Relaxed structures: Pm-3m YPd3(100) on P-42m AgIn5Se8(001)

4 cells of YPd3(100) on 2 of AgIn5Se8(001), with [011] along [010]; the film is strained by +0.6% and +0.6% in the plane and −0.6% along its normal. The learned potential PET-MAD placed the film on the substrate, for up to three pairs of terminations. DFT then relaxed up to 6 Å on each side of the interface, with the rest of the substrate held and the rest of the film rigid, and the same atoms of each slab alone.

The interface (4 Ag, 20 In, 36 Pd, 32 Se and 12 Y atoms), relaxed in r2SCAN+rVV10:
104
Lattice="0 5.8092 0 -11.6184 0 0 0 0 48" pbc="T T F"
Ag -0.003 0.003 7.412
Se -7.252 1.457 7.55
Se -4.375 4.37 7.545
Se -1.731 1.735 7.609
Se -9.887 4.085 7.608
In -8.605 0.021 9.107
In -5.807 2.91 9.051
In -3.013 5.795 9.104
In -11.617 2.909 9.154
Se -10.284 1.287 10.783
Se -4.516 1.35 10.804
Se -7.105 4.465 10.806
Se -1.339 4.527 10.783
In -8.714 2.905 12.116
In -2.905 2.905 12.116
Se -7.115 1.306 13.423
Se -1.306 1.306 13.423
Se -10.313 4.504 13.423
Se -4.504 4.504 13.423
In -8.714 0 15.104
In -2.905 0 15.104
In -5.809 2.905 15.104
In 0 2.905 15.104
Se -10.017 1.601 16.619
Se -4.208 1.601 16.619
Se -7.41 4.208 16.619
Se -1.601 4.208 16.619
Ag -5.809 0 17.983
Ag 0 0 17.983
Se -7.41 1.601 19.346
Se -1.601 1.601 19.346
Se -10.017 4.208 19.346
Se -4.208 4.208 19.346
In -8.714 0 20.861
In -2.905 0 20.861
In -5.809 2.905 20.861
In 0 2.905 20.861
Se -10.313 1.306 22.542
Se -4.504 1.306 22.542
Se -7.115 4.504 22.542
Se -1.306 4.504 22.542
In -8.714 2.905 23.849
In -2.905 2.905 23.849
Se -1.322 1.272 25.182
Se -7.193 1.38 25.245
Se -10.388 4.415 25.246
Se -4.433 4.475 25.179
In -6.064 3.1 26.933
In -2.735 5.588 26.867
In -11.51 2.69 26.987
In -8.833 5.742 27.072
Se -4.591 1.065 28.352
Se -2.134 3.389 28.358
Se -0.1 0.318 28.477
Se -9.25 2.912 28.569
Ag -6.698 5.134 28.564
Y -2.486 0.801 30.417
Y -11.248 3.762 30.43
Y -8.429 0.889 30.484
Y -5.321 3.497 30.528
Pd -5.49 0.641 30.675
Pd -8.242 3.794 30.695
Pd -11.248 0.845 30.814
Pd -2.498 3.723 30.752
Pd -6.862 2.212 32.552
Pd -3.95 2.169 32.561
Pd -9.768 2.308 32.567
Pd -1.075 2.267 32.604
Pd -6.865 5.12 32.572
Pd -3.96 5.123 32.563
Pd -9.77 5.161 32.58
Pd -1.076 5.165 32.611
Pd -11.218 0.8 34.583
Y -8.313 0.785 34.603
Pd -5.419 0.774 34.602
Y -2.519 0.777 34.629
Y -11.22 3.7 34.623
Pd -8.311 3.688 34.607
Y -5.42 3.682 34.597
Pd -2.522 3.681 34.596
Pd -9.772 2.239 36.606
Pd -6.867 2.238 36.606
Pd -3.963 2.239 36.606
Pd -1.058 2.238 36.606
Pd -9.772 5.143 36.606
Pd -6.867 5.144 36.606
Pd -3.963 5.143 36.606
Pd -1.058 5.144 36.606
Pd -11.223 0.788 38.625
Pd -5.414 0.788 38.625
Pd -8.319 3.693 38.625
Pd -2.51 3.693 38.625
Y -8.318 0.788 38.661
Y -2.508 0.788 38.661
Y -11.222 3.692 38.661
Y -5.413 3.692 38.661
Pd -9.77 2.242 40.589
Pd -6.867 2.241 40.589
Pd -3.961 2.242 40.589
Pd -1.058 2.241 40.589
Pd -9.772 5.146 40.589
Pd -6.865 5.146 40.589
Pd -3.962 5.146 40.589
Pd -1.056 5.146 40.589

The strained slab of Pm-3m YPd3(100) alone (36 Pd and 12 Y atoms), relaxed in r2SCAN+rVV10:
48
Lattice="0 5.8092 0 -11.6184 0 0 0 0 24" pbc="T T F"
Y -8.341 0.765 7.03
Y -2.532 0.765 7.03
Y -11.246 3.67 7.03
Y -5.437 3.67 7.03
Pd -11.246 0.765 7.186
Pd -5.437 0.765 7.186
Pd -8.341 3.669 7.186
Pd -2.532 3.669 7.186
Pd -9.794 2.217 9.032
Pd -6.889 2.217 9.032
Pd -3.985 2.217 9.032
Pd -1.08 2.217 9.032
Pd -9.794 5.122 9.032
Pd -6.889 5.122 9.032
Pd -3.985 5.122 9.032
Pd -1.08 5.122 9.032
Pd -11.246 0.765 11.066
Y -8.341 0.765 11.081
Pd -5.437 0.765 11.066
Y -2.532 0.765 11.081
Y -11.246 3.669 11.081
Pd -8.341 3.669 11.066
Y -5.437 3.669 11.081
Pd -2.532 3.669 11.066
Pd -9.794 2.217 13.069
Pd -6.889 2.216 13.069
Pd -3.985 2.217 13.069
Pd -1.08 2.216 13.069
Pd -9.794 5.121 13.069
Pd -6.889 5.122 13.069
Pd -3.985 5.121 13.069
Pd -1.08 5.122 13.069
Pd -11.245 0.767 15.088
Y -8.34 0.766 15.124
Pd -5.436 0.767 15.088
Y -2.53 0.766 15.124
Y -11.244 3.671 15.124
Pd -8.341 3.671 15.088
Y -5.435 3.671 15.124
Pd -2.532 3.671 15.088
Pd -9.792 2.22 17.052
Pd -6.889 2.219 17.052
Pd -3.982 2.22 17.052
Pd -1.08 2.219 17.052
Pd -9.793 5.124 17.052
Pd -6.887 5.125 17.052
Pd -3.984 5.124 17.052
Pd -1.078 5.125 17.052

The interface (4 Ag, 20 In, 36 Pd, 32 Se and 12 Y atoms), relaxed in r2SCAN+rVV10:
104
Lattice="0 5.8092 0 -11.6184 0 0 0 0 48" pbc="T T F"
Ag -0.003 0.003 7.407
Se -7.252 1.457 7.544
Se -4.375 4.37 7.539
Se -1.731 1.735 7.604
Se -9.887 4.085 7.603
In -5.807 2.91 9.046
In -8.605 0.021 9.102
In -11.617 2.909 9.148
In -3.013 5.795 9.099
Se -10.284 1.287 10.777
Se -4.516 1.35 10.799
Se -7.105 4.465 10.801
Se -1.339 4.527 10.777
In -8.714 2.905 12.11
In -2.905 2.905 12.11
Se -7.115 1.306 13.418
Se -1.306 1.306 13.418
Se -10.313 4.504 13.418
Se -4.504 4.504 13.418
In -8.714 0 15.099
In -2.905 0 15.099
In -5.809 2.905 15.099
In 0 2.905 15.099
Se -10.017 1.601 16.614
Se -4.208 1.601 16.614
Se -7.41 4.208 16.614
Se -1.601 4.208 16.614
Ag -5.809 0 17.977
Ag 0 0 17.977
Se -7.41 1.601 19.34
Se -1.601 1.601 19.34
Se -10.017 4.208 19.34
Se -4.208 4.208 19.34
In -8.714 0 20.855
In -2.905 0 20.855
In -5.809 2.905 20.855
In 0 2.905 20.855
Se -10.313 1.306 22.537
Se -4.504 1.306 22.537
Se -7.115 4.504 22.537
Se -1.306 4.504 22.537
In -8.714 2.905 23.844
In -2.905 2.905 23.844
Se -4.45 4.551 25.078
Se -1.248 1.357 25.192
Se -7.201 1.41 25.265
Se -10.295 4.37 25.382
In -6.069 3.219 26.816
In -2.824 5.777 26.751
In -11.588 2.788 27.094
In -8.595 5.564 27.121
Se -4.355 1.566 28.134
Ag -6.13 5.565 28.204
Se -1.979 3.944 28.428
Se -10.794 0.684 28.538
Se -7.831 2.955 29.128
Pd -0.494 4.678 30.293
Pd -9.348 1.551 30.432
Pd -0.614 1.745 30.404
Pd -9.285 4.542 30.402
Pd -3.523 4.544 30.417
Pd -6.38 1.448 30.454
Pd -3.481 1.641 30.477
Pd -6.365 4.374 30.566
Pd -10.765 0.113 32.433
Y -2.029 0.098 32.393
Y -10.785 3.047 32.415
Pd -2.044 3.011 32.444
Y -7.861 0.059 32.467
Pd -4.946 0.057 32.467
Pd -7.891 2.934 32.482
Y -4.928 2.957 32.47
Pd -0.595 1.564 34.442
Pd -9.328 1.546 34.45
Pd -6.407 1.531 34.464
Pd -3.485 1.54 34.458
Pd -9.321 4.449 34.456
Pd -6.408 4.429 34.456
Pd -3.486 4.454 34.459
Pd -0.598 4.47 34.45
Pd -10.76 0.099 36.469
Y -7.857 0.098 36.462
Pd -4.951 0.099 36.469
Y -2.048 0.098 36.462
Y -10.762 3.002 36.462
Pd -7.855 3.004 36.469
Y -4.953 3.002 36.462
Pd -2.046 3.004 36.469
Pd -9.306 1.552 38.519
Pd -6.401 1.551 38.52
Pd -3.497 1.552 38.519
Pd -0.592 1.551 38.52
Pd -9.306 4.456 38.52
Pd -6.402 4.457 38.519
Pd -3.497 4.456 38.52
Pd -0.593 4.457 38.519
Pd -10.758 0.099 40.349
Pd -4.949 0.099 40.349
Pd -7.854 3.004 40.349
Pd -2.045 3.004 40.349
Y -7.852 0.102 40.589
Y -2.043 0.102 40.589
Y -10.757 3.006 40.589
Y -4.948 3.006 40.589

The strained slab of Pm-3m YPd3(100) alone (36 Pd and 12 Y atoms), relaxed in r2SCAN+rVV10:
48
Lattice="0 5.8092 0 -11.6184 0 0 0 0 24" pbc="T T F"
Pd -9.338 1.548 6.948
Pd -6.434 1.548 6.948
Pd -3.529 1.548 6.948
Pd -0.625 1.548 6.948
Pd -9.339 4.453 6.948
Pd -6.434 4.453 6.948
Pd -3.529 4.453 6.948
Pd -0.625 4.453 6.948
Pd -10.791 0.096 8.925
Y -7.886 0.096 8.888
Pd -4.982 0.096 8.925
Y -2.077 0.096 8.888
Y -10.791 3 8.888
Pd -7.886 3 8.925
Y -4.982 3 8.888
Pd -2.077 3 8.925
Pd -9.338 1.548 10.93
Pd -6.434 1.548 10.93
Pd -3.529 1.548 10.93
Pd -0.625 1.548 10.93
Pd -9.339 4.452 10.93
Pd -6.434 4.453 10.93
Pd -3.529 4.452 10.93
Pd -0.624 4.453 10.93
Pd -10.79 0.096 12.931
Y -7.887 0.094 12.923
Pd -4.981 0.096 12.931
Y -2.078 0.094 12.923
Y -10.792 2.999 12.923
Pd -7.885 3 12.931
Y -4.982 2.999 12.923
Pd -2.076 3 12.931
Pd -9.336 1.549 14.981
Pd -6.431 1.548 14.982
Pd -3.527 1.549 14.981
Pd -0.622 1.548 14.982
Pd -9.336 4.452 14.982
Pd -6.432 4.454 14.981
Pd -3.526 4.452 14.982
Pd -0.622 4.454 14.981
Pd -10.788 0.096 16.811
Pd -4.979 0.096 16.811
Pd -7.884 3.001 16.811
Pd -2.074 3.001 16.811
Y -7.882 0.098 17.051
Y -2.073 0.098 17.051
Y -10.787 3.003 17.051
Y -4.978 3.003 17.051
